Relaxed crystal structures

NiV2Se4 (C2/m), relaxed in PBE:
{"group": "I2/m", "cell": {"a": 6.183, "b": 3.394, "c": 11.544, "beta": 91.54}, "sites": [["Ni", "2a", 0, 0, 0], ["V", "4i", 0.9408, 0, 0.2545], ["Se", "4i", 0.339, 0, 0.3605], ["Se", "4i", 0.3418, 0, 0.8953]]}
